Relaxed point defects in Bi2Mg4O9 (P-3c1)

Each is one defect in a periodic cell, named by the atoms that it adds and removes. Nearby atoms may have rearranged, and its site needn't be the most stable one. Unless it was free, the lattice is the bulk crystal's, which may come from another functional.

Ti in place of one Bi atom (Bi15Mg32O72Ti, charge +1), loosely relaxed in r2SCAN:
120
Lattice="10.5745 0 0 5.2872 9.1578 0 0 0 14.2295" pbc="T T T"
Mg 5.299 3.056 0.235
Mg 10.576 3.063 0.226
Mg 8.027 7.687 0.255
Mg 13.271 7.669 0.255
O 3.483 0.205 1.103
O 8.854 0.172 1.164
O 0.954 1.504 1.199
O 6.392 1.592 1.194
O 3.47 2.896 1.151
O 8.764 2.889 1.2
O 11.362 4.728 1.177
O 6.039 4.841 1.191
O 3.801 6.217 1.211
O 9.016 6.172 1.209
O 11.45 7.465 1.191
O 6.485 7.964 1.907
Bi 5.326 0.011 1.995
Ti 10.437 0.294 2.022
Bi 2.687 4.617 1.988
Bi 7.928 4.6 2.011
Mg 2.649 1.519 2.529
Mg 7.932 1.551 2.674
Mg 10.587 6.095 2.657
Mg 5.274 6.203 2.78
O 6.921 8.785 3.097
O 4.47 1.349 3.536
O 9.87 1.371 3.519
O 1.882 3.192 3.519
O 9.81 7.787 3.542
O 6.87 0.021 3.559
O 7.135 3.204 3.554
O 4.229 4.595 3.564
O 9.505 4.569 3.563
O 7.14 5.906 3.592
O 12.432 5.927 3.552
O 14.991 7.884 3.563
Mg 5.276 3.038 4.446
Mg 10.596 3.045 4.433
Mg 7.975 7.543 4.465
Mg 13.165 7.613 4.457
Bi 7.928 4.533 5.128
Bi 2.639 4.557 5.112
Bi 15.726 9.087 5.117
Bi 10.556 9.151 5.113
O 11.414 1.615 5.818
O 6.095 1.699 5.923
O 3.698 2.981 5.917
O 9.001 2.955 5.918
O 6.029 4.418 5.931
O 11.316 4.397 5.917
O 8.746 6.253 5.941
O 14.028 6.273 5.93
O 6.34 7.567 5.864
O 11.605 7.565 5.92
O 8.629 8.996 5.859
O 13.88 9.017 5.956
Mg 2.628 1.492 6.859
Mg 7.897 1.522 6.91
Mg 5.275 6.081 6.882
Mg 10.559 6.08 6.883
Mg 7.917 7.617 7.349
Mg 5.268 3.036 7.353
Mg 10.551 3.037 7.351
Mg 13.186 7.616 7.365
O 1.873 0.121 8.285
O 7.166 0.127 8.317
O 4.204 1.544 8.283
O 9.503 1.556 8.3
O 1.796 2.847 8.271
O 7.083 2.867 8.312
O 4.524 4.703 8.299
O 9.802 4.704 8.305
O 6.845 6.148 8.303
O 12.129 6.133 8.297
O 4.449 7.444 8.288
O 9.731 7.445 8.3
Bi 7.911 4.577 9.125
Bi 13.198 4.56 9.094
Bi 10.563 9.148 9.125
Bi 15.849 9.143 9.122
Mg 2.633 1.512 9.757
Mg 7.923 1.522 9.79
Mg 5.268 6.104 9.776
Mg 10.556 6.104 9.778
O 3.411 3.205 10.65
O 3.706 0.003 10.682
O 6.071 1.362 10.673
O 11.358 1.359 10.671
O 8.693 3.227 10.683
O 6.344 4.601 10.697
O 11.619 4.569 10.657
O 13.987 5.935 10.665
O 8.697 5.957 10.689
O 6.065 7.794 10.691
O 11.359 7.786 10.683
O 14.283 9.151 10.687
Mg 5.279 3.049 11.555
Mg 10.548 3.052 11.553
Mg 7.924 7.649 11.586
Mg 13.22 7.623 11.576
Bi 5.307 0.001 12.232
Bi 10.568 0.018 12.245
Bi 13.186 4.566 12.199
Bi 7.929 4.613 12.253
O 4.477 1.715 13.023
O 9.729 1.737 13.016
O 12.131 2.994 13.026
O 4.5 4.391 13.018
O 9.829 4.465 13.047
O 9.526 7.585 13.042
O 6.864 3.044 13.066
O 7.087 6.324 13.122
O 12.428 6.283 13.058
O 14.846 7.589 13.095
O 7.162 9.014 13.093
O 12.492 9.025 13.053
Mg 2.652 1.548 13.945
Mg 5.227 5.993 13.881
Mg 7.939 1.549 13.987
Mg 10.607 6.119 13.996

Ti in place of one Bi atom (Bi15Mg32O72Ti, atomic moments summing to 0.8 μB), loosely relaxed in r2SCAN:
120
Lattice="10.5745 0 0 5.2872 9.1578 0 0 0 14.2295" pbc="T T T"
Mg 5.293 3.043 0.243
Mg 10.579 3.028 0.247
Mg 7.93 7.661 0.243
Mg 13.267 7.662 0.262
O 3.418 0.15 1.158
O 8.89 0.154 1.167
O 0.96 1.446 1.191
O 6.389 1.56 1.184
O 3.459 2.849 1.179
O 8.756 2.883 1.181
O 11.339 4.71 1.184
O 6.025 4.753 1.186
O 3.738 6.162 1.183
O 8.993 6.169 1.192
O 11.434 7.456 1.188
O 6.099 7.68 1.335
Bi 5.3 0.005 2
Ti 10.514 0.155 2.006
Bi 2.667 4.578 2
Bi 7.921 4.581 2
Mg 2.595 1.468 2.62
Mg 7.978 1.523 2.667
Mg 10.582 6.099 2.66
Mg 5.262 6.206 2.697
O 6.875 0.005 3.544
O 4.485 1.354 3.544
O 9.848 1.356 3.486
O 1.865 3.195 3.535
O 7.146 3.205 3.549
O 9.504 4.575 3.549
O 7.137 5.939 3.549
O 9.799 7.788 3.549
O 15.014 7.854 3.524
O 6.846 9.054 3.451
O 4.227 4.59 3.553
O 12.433 5.932 3.551
Mg 5.286 3.045 4.437
Mg 10.573 3.022 4.424
Mg 7.933 7.62 4.445
Mg 13.219 7.626 4.447
Bi 15.825 9.108 5.033
Bi 2.645 4.566 5.108
Bi 7.932 4.562 5.108
Bi 10.58 9.152 5.107
O 6.118 1.703 5.918
O 11.407 1.66 5.867
O 3.711 2.989 5.916
O 9 2.99 5.917
O 6.035 4.431 5.922
O 11.32 4.418 5.913
O 8.759 6.276 5.919
O 14.039 6.27 5.93
O 6.351 7.574 5.911
O 11.634 7.574 5.92
O 8.676 9.005 5.909
O 13.964 9.015 5.928
Mg 2.634 1.505 6.859
Mg 7.937 1.511 6.874
Mg 5.286 6.1 6.873
Mg 10.573 6.093 6.873
Mg 5.286 3.041 7.343
Mg 10.571 3.035 7.332
Mg 7.925 7.621 7.341
Mg 13.22 7.629 7.34
O 1.896 0.127 8.298
O 7.182 0.131 8.304
O 4.219 1.56 8.29
O 9.512 1.565 8.302
O 1.813 2.86 8.284
O 7.103 2.861 8.299
O 4.54 4.705 8.302
O 9.825 4.708 8.298
O 6.863 6.143 8.302
O 12.149 6.144 8.297
O 4.458 7.437 8.306
O 9.745 7.442 8.299
Bi 2.643 4.569 9.11
Bi 7.929 4.569 9.117
Bi 5.288 9.147 9.116
Bi 10.574 9.151 9.118
Mg 2.644 1.516 9.765
Mg 7.935 1.52 9.778
Mg 5.285 6.1 9.777
Mg 10.573 6.102 9.774
O 0.79 1.362 10.665
O 6.082 1.36 10.676
O 3.428 3.205 10.667
O 8.713 3.217 10.673
O 6.356 4.583 10.685
O 11.638 4.573 10.669
O 3.43 5.935 10.674
O 8.714 5.945 10.68
O 6.075 7.789 10.679
O 11.367 7.787 10.679
O 14.289 9.149 10.681
O 9.006 9.157 10.672
Mg 5.289 3.046 11.568
Mg 10.568 3.05 11.562
Mg 7.935 7.639 11.569
Mg 13.226 7.622 11.575
Bi 0.008 0.011 12.233
Bi 2.637 4.568 12.219
Bi 7.935 4.587 12.237
Bi 10.588 9.153 12.228
O 4.469 1.703 13.044
O 9.741 1.727 13.016
O 12.145 2.997 13.044
O 4.53 4.419 13.042
O 9.832 4.448 13.046
O 9.515 7.585 13.048
O 7.196 9.021 13.031
O 6.866 3.016 13.052
O 7.096 6.301 13.076
O 12.415 6.286 13.056
O 14.831 7.58 13.066
O 12.492 9.018 13.053
Mg 2.636 1.523 13.988
Mg 7.95 1.53 13.995
Mg 5.277 6.062 13.979
Mg 10.59 6.11 13.999

Ag in place of one Mg atom (AgBi16Mg31O72, charge -1), loosely relaxed in r2SCAN:
120
Lattice="10.5745 0 0 5.2872 9.1578 0 0 0 14.2295" pbc="T T T"
Mg 5.293 3.047 0.211
Mg 7.931 7.637 0.211
Mg 13.212 7.628 0.21
Mg 10.575 3.052 0.257
O 8.668 0.123 1.128
O 3.49 2.866 1.128
O 8.992 6.166 1.13
O 3.399 0.133 1.165
O 1.055 1.549 1.19
O 6.348 1.567 1.166
O 8.745 2.891 1.189
O 6.026 4.715 1.163
O 11.351 4.717 1.19
O 3.717 6.161 1.162
O 6.123 7.437 1.162
O 11.403 7.455 1.164
Bi 2.692 4.573 1.993
Bi 7.913 4.622 1.997
Bi 15.833 9.118 1.987
Bi 10.575 9.156 2
Mg 2.655 1.489 2.629
Mg 7.894 1.533 2.629
Mg 10.601 6.133 2.63
Mg 5.288 6.104 2.658
O 9.654 1.158 3.512
O 4.512 1.369 3.539
O 2.099 3.2 3.512
O 9.399 4.794 3.513
O 9.775 7.801 3.54
O 12.148 9.143 3.54
O 1.563 0.002 3.559
O 7.15 3.22 3.559
O 4.278 4.616 3.565
O 12.435 5.934 3.559
O 7.082 5.975 3.565
O 4.505 7.725 3.566
Ag 10.577 3.049 4.206
Mg 5.29 3.064 4.457
Mg 7.92 7.628 4.457
Mg 13.226 7.622 4.457
Bi 5.288 -0.001 5.092
Bi 2.665 4.579 5.118
Bi 7.92 4.596 5.115
Bi 5.276 9.137 5.123
O 6.107 1.7 5.931
O 3.716 2.994 5.939
O 6.025 4.442 5.938
O 8.767 6.298 5.939
O 14.054 6.297 5.938
O 6.358 7.573 5.939
O 11.638 7.596 5.93
O 8.692 9.016 5.931
O 13.953 9.02 5.94
O 11.397 1.558 6.111
O 8.864 3.089 6.117
O 11.457 4.513 6.111
Mg 2.661 1.505 6.905
Mg 7.904 1.521 6.906
Mg 5.287 6.104 6.872
Mg 10.584 6.13 6.905
Mg 5.28 3.059 7.348
Mg 10.573 3.053 7.294
Mg 7.928 7.621 7.348
Mg 13.227 7.633 7.348
O 7.18 0.13 8.314
O 4.226 1.575 8.314
O 9.49 1.589 8.336
O 1.809 2.845 8.335
O 4.522 4.722 8.301
O 9.849 4.724 8.337
O 6.867 6.133 8.301
O 4.471 7.459 8.302
O 9.74 7.453 8.314
O 1.938 0.108 8.361
O 7.052 2.845 8.364
O 12.155 6.204 8.361
Bi 0.012 0.018 9.104
Bi 5.286 0 9.123
Bi 7.939 4.557 9.106
Bi 13.195 4.581 9.103
Mg 2.647 1.528 9.795
Mg 7.93 1.521 9.796
Mg 5.287 6.104 9.769
Mg 10.57 6.107 9.795
O 3.713 0.001 10.677
O 0.789 1.368 10.682
O 6.074 1.361 10.677
O 3.433 3.217 10.67
O 8.721 3.21 10.682
O 6.357 4.58 10.668
O 11.638 4.578 10.682
O 3.43 5.939 10.667
O 8.715 5.944 10.67
O 6.072 7.795 10.667
O 11.359 7.794 10.677
O 14.287 9.154 10.67
Mg 5.29 3.055 11.55
Mg 10.574 3.052 11.576
Mg 7.926 7.631 11.551
Mg 13.219 7.627 11.55
Bi 2.647 4.575 12.216
Bi 7.931 4.583 12.214
Bi 10.573 9.157 12.223
Bi 15.857 9.155 12.216
O 4.456 1.708 13.028
O 9.75 1.709 13.041
O 6.867 3.006 13.03
O 12.148 3.01 13.04
O 4.544 4.444 13.025
O 9.823 4.437 13.04
O 7.096 6.291 13.026
O 12.388 6.285 13.03
O 9.509 7.582 13.027
O 14.795 7.577 13.024
O 7.181 9.022 13.03
O 12.47 9.022 13.026
Mg 2.637 1.53 13.986
Mg 7.938 1.529 13.986
Mg 5.287 6.104 13.979
Mg 10.574 6.097 13.986

Ag in place of one Mg atom (AgBi16Mg31O72, charge +1, atomic moments summing to 1.9 μB), loosely relaxed in r2SCAN:
120
Lattice="10.5745 0 0 5.2872 9.1578 0 0 0 14.2295" pbc="T T T"
Mg 5.286 3.052 0.238
Ag 10.573 3.052 0.194
Mg 7.932 7.631 0.239
Mg 13.218 7.632 0.238
O 3.394 0.136 1.196
O 8.684 0.144 1.183
O 1.102 1.512 1.19
O 6.352 1.573 1.198
O 3.463 2.87 1.182
O 8.687 2.87 1.192
O 6.024 4.715 1.198
O 11.359 4.776 1.191
O 9.002 6.143 1.183
O 3.717 6.162 1.198
O 6.122 7.438 1.197
O 11.407 7.451 1.197
Bi 5.287 0 2.01
Bi 2.682 4.582 2.026
Bi 7.909 4.613 2.031
Bi 5.271 9.122 2.026
Mg 2.658 1.521 2.693
Mg 7.92 1.514 2.694
Mg 5.288 6.104 2.685
Mg 10.571 6.12 2.693
O 4.507 1.365 3.564
O 9.787 1.36 3.551
O 1.86 3.216 3.551
O 7.145 3.219 3.562
O 4.229 4.579 3.574
O 9.505 4.58 3.551
O 12.435 5.938 3.562
O 7.138 5.953 3.575
O 4.496 7.784 3.575
O 9.783 7.799 3.565
O 12.148 9.149 3.565
O 6.855 9.156 3.562
Mg 5.292 3.05 4.465
Mg 10.575 3.052 4.45
Mg 7.931 7.636 4.465
Mg 13.215 7.628 4.466
Bi 5.287 0 5.128
Bi 10.575 0.004 5.133
Bi 7.934 4.576 5.128
Bi 13.214 4.577 5.131
O 6.118 1.71 5.93
O 11.408 1.715 5.925
O 3.709 3.005 5.931
O 9 3 5.924
O 6.038 4.439 5.932
O 11.316 4.441 5.924
O 8.762 6.287 5.93
O 14.045 6.286 5.932
O 6.354 7.587 5.933
O 11.641 7.583 5.93
O 8.678 9.021 5.93
O 13.966 9.021 5.931
Mg 2.645 1.526 6.881
Mg 7.93 1.526 6.88
Mg 5.288 6.105 6.875
Mg 10.575 6.107 6.88
Mg 10.574 3.052 7.346
Mg 5.287 3.05 7.352
Mg 7.932 7.632 7.352
Mg 13.216 7.632 7.352
O 1.897 0.139 8.299
O 7.185 0.137 8.304
O 4.22 1.576 8.304
O 9.509 1.577 8.304
O 1.811 2.869 8.304
O 7.102 2.867 8.299
O 4.54 4.716 8.3
O 9.829 4.714 8.303
O 6.863 6.154 8.3
O 12.149 6.154 8.299
O 4.457 7.447 8.3
O 9.744 7.447 8.304
Bi 0.002 -0.001 9.095
Bi 5.287 0.001 9.105
Bi 7.93 4.579 9.092
Bi 13.217 4.583 9.097
Mg 2.647 1.525 9.771
Mg 7.927 1.524 9.77
Mg 5.287 6.106 9.764
Mg 10.573 6.11 9.77
O 3.714 0.002 10.67
O 9.007 0.001 10.672
O 0.79 1.354 10.665
O 6.075 1.363 10.67
O 3.427 3.221 10.671
O 8.706 3.218 10.665
O 6.346 4.574 10.661
O 11.649 4.587 10.665
O 8.714 5.935 10.672
O 14.007 5.956 10.661
O 6.086 7.787 10.661
O 11.359 7.795 10.67
Mg 10.574 3.053 11.481
Mg 5.279 3.042 11.559
Mg 7.945 7.63 11.56
Mg 13.213 7.643 11.559
Bi 5.287 0 12.221
Bi 2.664 4.611 12.204
Bi 7.895 4.582 12.208
Bi 5.303 9.124 12.205
O 4.471 1.709 13.042
O 9.688 1.7 12.978
O 6.862 3.007 13.042
O 12.189 2.962 12.976
O 4.542 4.445 13.042
O 9.848 4.496 12.978
O 7.1 6.288 13.045
O 12.391 6.29 13.043
O 9.503 7.596 13.044
O 14.796 7.583 13.043
O 7.183 9.018 13.042
O 12.464 9.011 13.042
Mg 2.681 1.503 13.995
Mg 7.892 1.506 13.997
Mg 5.288 6.106 14.007
Mg 10.577 6.149 13.997

Ag in place of one Mg atom (AgBi16Mg31O72, charge +3), loosely relaxed in r2SCAN:
120
Lattice="10.5745 0 0 5.2872 9.1578 0 0 0 14.2295" pbc="T T T"
Ag 10.573 3.055 0.105
Mg 5.287 3.048 0.255
Mg 7.936 7.633 0.257
Mg 13.215 7.635 0.256
O 1.007 1.599 1.105
O 8.808 2.906 1.107
O 11.332 4.652 1.109
O 3.375 0.152 1.217
O 8.675 0.156 1.192
O 6.377 1.584 1.22
O 3.459 2.857 1.191
O 6.04 4.715 1.204
O 3.707 6.147 1.201
O 9.017 6.147 1.194
O 11.404 7.427 1.219
O 6.114 7.453 1.201
Bi 5.288 0.001 2.029
Bi 2.696 4.563 2.048
Bi 7.918 4.632 2.042
Bi 15.824 9.12 2.045
Mg 2.692 1.532 2.736
Mg 7.913 1.483 2.737
Mg 5.288 6.105 2.713
Mg 10.546 6.142 2.736
O 1.559 0.026 3.531
O 9.783 1.366 3.546
O 1.857 3.209 3.547
O 7.177 3.217 3.534
O 9.508 4.581 3.547
O 12.416 5.916 3.532
O 4.528 1.371 3.571
O 4.23 4.574 3.582
O 7.144 5.952 3.583
O 9.768 7.814 3.57
O 15.066 7.787 3.582
O 12.143 9.131 3.571
Mg 5.305 3.051 4.471
Mg 10.575 3.053 4.457
Mg 7.924 7.647 4.471
Mg 13.209 7.618 4.47
Bi 5.288 0.001 5.147
Bi 10.565 0.009 5.148
Bi 2.641 4.564 5.145
Bi 7.945 4.583 5.154
O 6.127 1.712 5.931
O 11.408 1.718 5.925
O 3.712 2.998 5.937
O 9.004 2.998 5.925
O 6.041 4.436 5.928
O 11.315 4.44 5.926
O 8.767 6.294 5.937
O 14.041 6.285 5.926
O 6.355 7.592 5.927
O 11.64 7.575 5.929
O 8.672 9.026 5.929
O 13.96 9.023 5.937
Mg 2.646 1.526 6.888
Mg 7.932 1.526 6.889
Mg 5.289 6.106 6.873
Mg 10.576 6.106 6.888
Mg 5.29 3.045 7.358
Mg 10.575 3.052 7.352
Mg 7.936 7.636 7.358
Mg 13.212 7.633 7.357
O 1.898 0.142 8.307
O 7.19 0.136 8.319
O 4.219 1.58 8.319
O 9.511 1.584 8.33
O 1.804 2.866 8.329
O 7.104 2.865 8.308
O 4.544 4.712 8.314
O 9.836 4.71 8.329
O 6.865 6.158 8.314
O 12.148 6.154 8.308
O 4.452 7.446 8.314
O 9.742 7.443 8.319
Bi 0.006 -0.001 9.091
Bi 5.287 0 9.107
Bi 7.929 4.576 9.09
Bi 13.217 4.584 9.089
Mg 2.654 1.514 9.775
Mg 7.915 1.525 9.775
Mg 5.287 6.105 9.765
Mg 10.58 6.121 9.775
O 9.021 0.034 10.719
O 0.801 1.346 10.692
O 6.07 1.363 10.68
O 3.39 3.218 10.72
O 8.696 3.212 10.693
O 6.334 4.567 10.667
O 11.654 4.602 10.692
O 8.735 5.907 10.72
O 14.005 5.968 10.667
O 6.098 7.781 10.667
O 11.363 7.798 10.681
O 9.003 9.156 10.682
Mg 10.576 3.055 11.382
Mg 5.26 3.028 11.564
Mg 7.966 7.621 11.566
Mg 13.21 7.668 11.564
Bi 5.287 0 12.224
Bi 7.855 4.566 12.203
Bi 13.246 4.652 12.206
Bi 5.337 9.097 12.201
O 9.72 1.749 13.038
O 12.13 2.965 13.035
O 9.874 4.446 13.037
O 4.475 1.709 13.058
O 6.857 2.995 13.061
O 4.53 4.442 13.061
O 7.11 6.277 13.065
O 12.384 6.301 13.063
O 9.502 7.6 13.061
O 14.8 7.595 13.062
O 7.193 9.019 13.064
O 12.461 9.009 13.058
Mg 2.707 1.493 14.007
Mg 7.87 1.488 14.008
Mg 5.288 6.106 14.023
Mg 10.574 6.178 14.01

Ag in place of one Mg atom (AgBi16Mg31O72, atomic moments summing to 0.9 μB), loosely relaxed in r2SCAN:
120
Lattice="10.5745 0 0 5.2872 9.1578 0 0 0 14.2295" pbc="T T T"
Mg 5.284 3.057 0.214
Mg 10.563 3.058 0.238
Mg 7.926 7.648 0.206
Mg 13.213 7.644 0.216
O 8.985 6.178 1.131
O 3.39 0.144 1.171
O 8.673 0.146 1.17
O 1.06 1.574 1.193
O 6.349 1.583 1.171
O 3.473 2.874 1.162
O 8.744 2.897 1.187
O 6.011 4.726 1.164
O 11.316 4.723 1.191
O 3.703 6.167 1.174
O 6.113 7.454 1.167
O 11.404 7.459 1.171
Bi 5.284 0.009 1.976
Bi 2.649 4.588 1.979
Bi 7.9 4.63 1.975
Bi 5.281 9.146 1.991
Mg 2.657 1.498 2.634
Mg 7.907 1.549 2.636
Mg 5.268 6.113 2.643
Mg 10.577 6.142 2.628
O 6.853 0.003 3.539
O 9.732 1.286 3.543
O 4.505 1.361 3.545
O 1.964 3.19 3.535
O 7.139 3.228 3.546
O 4.237 4.576 3.54
O 9.395 4.766 3.501
O 9.783 7.813 3.541
O 15.061 7.778 3.546
O 1.564 0.012 3.569
O 12.429 5.932 3.556
O 7.071 5.984 3.553
Mg 5.294 3.039 4.443
Ag 10.592 3.049 4.42
Mg 7.929 7.633 4.446
Mg 13.21 7.64 4.443
Bi 2.7 4.587 5.101
Bi 7.893 4.613 5.082
Bi 5.28 9.11 5.131
Bi 10.577 9.152 5.114
O 6.115 1.703 5.921
O 3.71 2.989 5.927
O 6.015 4.435 5.923
O 8.762 6.285 5.927
O 14.062 6.301 5.92
O 6.365 7.549 5.926
O 11.639 7.572 5.913
O 8.689 9.009 5.932
O 13.951 9.014 5.92
O 8.948 3.041 5.967
O 11.388 4.443 5.976
O 11.394 1.511 6.172
Mg 2.674 1.493 6.924
Mg 7.92 1.51 6.888
Mg 5.292 6.1 6.887
Mg 10.569 6.11 6.884
Mg 5.289 3.05 7.348
Mg 13.22 7.629 7.345
Mg 10.576 3.023 7.366
Mg 7.933 7.616 7.352
O 7.178 0.128 8.298
O 4.235 1.576 8.312
O 9.484 1.577 8.333
O 1.82 2.855 8.32
O 7.097 2.864 8.302
O 4.534 4.717 8.295
O 9.834 4.708 8.302
O 6.867 6.136 8.297
O 12.157 6.146 8.291
O 9.75 7.44 8.301
O 4.469 7.459 8.291
O 1.948 0.097 8.373
Bi 0.019 0.01 9.106
Bi 2.641 4.573 9.111
Bi 7.936 4.569 9.113
Bi 10.576 9.15 9.112
Mg 2.65 1.523 9.801
Mg 7.931 1.52 9.783
Mg 5.289 6.11 9.773
Mg 10.577 6.103 9.774
O 3.722 0.002 10.676
O 6.076 1.363 10.668
O 11.361 1.373 10.676
O 3.432 3.218 10.675
O 8.717 3.214 10.673
O 6.354 4.58 10.663
O 11.642 4.58 10.669
O 8.72 5.945 10.662
O 14.003 5.943 10.662
O 6.07 7.795 10.671
O 11.364 7.793 10.667
O 14.29 9.155 10.666
Mg 7.928 7.636 11.549
Mg 5.29 3.057 11.557
Mg 10.572 3.056 11.57
Mg 13.219 7.634 11.555
Bi 5.29 0.005 12.228
Bi 10.57 0.004 12.217
Bi 7.927 4.587 12.215
Bi 13.213 4.585 12.224
O 4.456 1.715 13.032
O 9.746 1.713 13.042
O 6.863 3.015 13.033
O 12.147 3.019 13.044
O 9.82 4.444 13.035
O 4.534 4.45 13.031
O 7.094 6.296 13.024
O 12.385 6.292 13.035
O 9.507 7.592 13.026
O 14.79 7.591 13.033
O 7.176 9.031 13.03
O 12.471 9.03 13.031
Mg 2.637 1.535 13.979
Mg 7.932 1.539 13.983
Mg 5.282 6.114 13.973
Mg 10.567 6.111 13.975

Ag in place of one Mg atom (AgBi16Mg31O72, charge +2, atomic moments summing to 0.9 μB), loosely relaxed in r2SCAN:
120
Lattice="10.5745 0 0 5.2872 9.1578 0 0 0 14.2295" pbc="T T T"
Ag 10.571 3.056 0.142
Mg 5.29 3.046 0.246
Mg 7.932 7.631 0.24
Mg 13.221 7.637 0.246
O 8.81 2.901 1.128
O 11.341 4.721 1.144
O 3.403 0.134 1.203
O 8.693 0.152 1.182
O 1.096 1.508 1.174
O 6.387 1.586 1.209
O 3.468 2.861 1.186
O 6.043 4.707 1.195
O 3.714 6.148 1.193
O 9.01 6.145 1.179
O 6.123 7.431 1.199
O 11.409 7.437 1.201
Bi 5.3 0.001 2.016
Bi 2.69 4.568 2.033
Bi 7.921 4.629 2.041
Bi 5.274 9.111 2.035
Mg 2.67 1.514 2.708
Mg 7.935 1.483 2.713
Mg 5.289 6.1 2.695
Mg 10.566 6.129 2.703
O 9.794 1.357 3.548
O 1.86 3.209 3.545
O 7.176 3.207 3.528
O 9.515 4.579 3.542
O 12.429 5.924 3.54
O 4.521 1.365 3.559
O 4.233 4.571 3.571
O 7.143 5.951 3.575
O 4.495 7.779 3.575
O 9.783 7.803 3.563
O 12.152 9.136 3.564
O 6.857 9.157 3.558
Mg 5.303 3.046 4.457
Mg 10.579 3.046 4.45
Mg 7.932 7.639 4.468
Mg 13.216 7.617 4.466
Bi 2.645 4.569 5.131
Bi 7.94 4.58 5.126
Bi 5.29 9.156 5.136
Bi 10.575 9.152 5.132
O 6.124 1.709 5.92
O 11.408 1.714 5.925
O 3.712 2.997 5.927
O 9.003 2.997 5.916
O 6.042 4.434 5.918
O 11.318 4.438 5.921
O 8.766 6.288 5.93
O 14.042 6.28 5.929
O 6.356 7.585 5.932
O 11.643 7.577 5.925
O 8.679 9.022 5.931
O 13.967 9.019 5.93
Mg 2.646 1.525 6.882
Mg 7.931 1.523 6.877
Mg 5.287 6.103 6.87
Mg 10.577 6.105 6.88
Mg 5.286 3.047 7.346
Mg 10.574 3.052 7.345
Mg 7.931 7.634 7.353
Mg 13.212 7.631 7.352
O 1.895 0.142 8.304
O 7.183 0.138 8.307
O 4.216 1.583 8.312
O 9.506 1.582 8.311
O 1.806 2.867 8.319
O 7.1 2.866 8.291
O 4.539 4.71 8.308
O 9.831 4.712 8.31
O 6.856 6.156 8.297
O 12.144 6.154 8.305
O 4.449 7.446 8.306
O 9.742 7.447 8.305
Bi 5.282 0.002 9.102
Bi 7.921 4.581 9.077
Bi 13.215 4.585 9.092
Bi 15.86 9.156 9.087
Mg 2.643 1.519 9.772
Mg 7.914 1.527 9.765
Mg 5.284 6.109 9.761
Mg 10.567 6.118 9.77
O 3.711 0.003 10.672
O 9.012 0.025 10.694
O 0.788 1.359 10.682
O 6.067 1.366 10.673
O 3.391 3.216 10.716
O 8.685 3.22 10.663
O 6.328 4.571 10.658
O 11.647 4.592 10.682
O 8.706 5.93 10.672
O 14.002 5.962 10.665
O 6.084 7.792 10.662
O 11.357 7.799 10.672
Mg 10.548 3.063 11.428
Mg 5.265 3.037 11.564
Mg 7.949 7.63 11.554
Mg 13.209 7.663 11.556
Bi 5.282 0.002 12.219
Bi 7.866 4.587 12.199
Bi 13.233 4.641 12.208
Bi 5.317 9.119 12.209
O 9.844 4.516 12.949
O 9.697 1.737 12.999
O 7.092 6.292 13.045
O 12.384 6.304 13.05
O 9.496 7.602 13.042
O 14.795 7.593 13.049
O 7.186 9.025 13.047
O 12.457 9.013 13.047
O 4.467 1.709 13.052
O 6.86 3.01 13.051
O 12.121 2.979 13.067
O 4.523 4.441 13.055
Mg 2.695 1.488 14.016
Mg 7.885 1.498 13.991
Mg 5.288 6.108 14.011
Mg 10.567 6.169 13.989
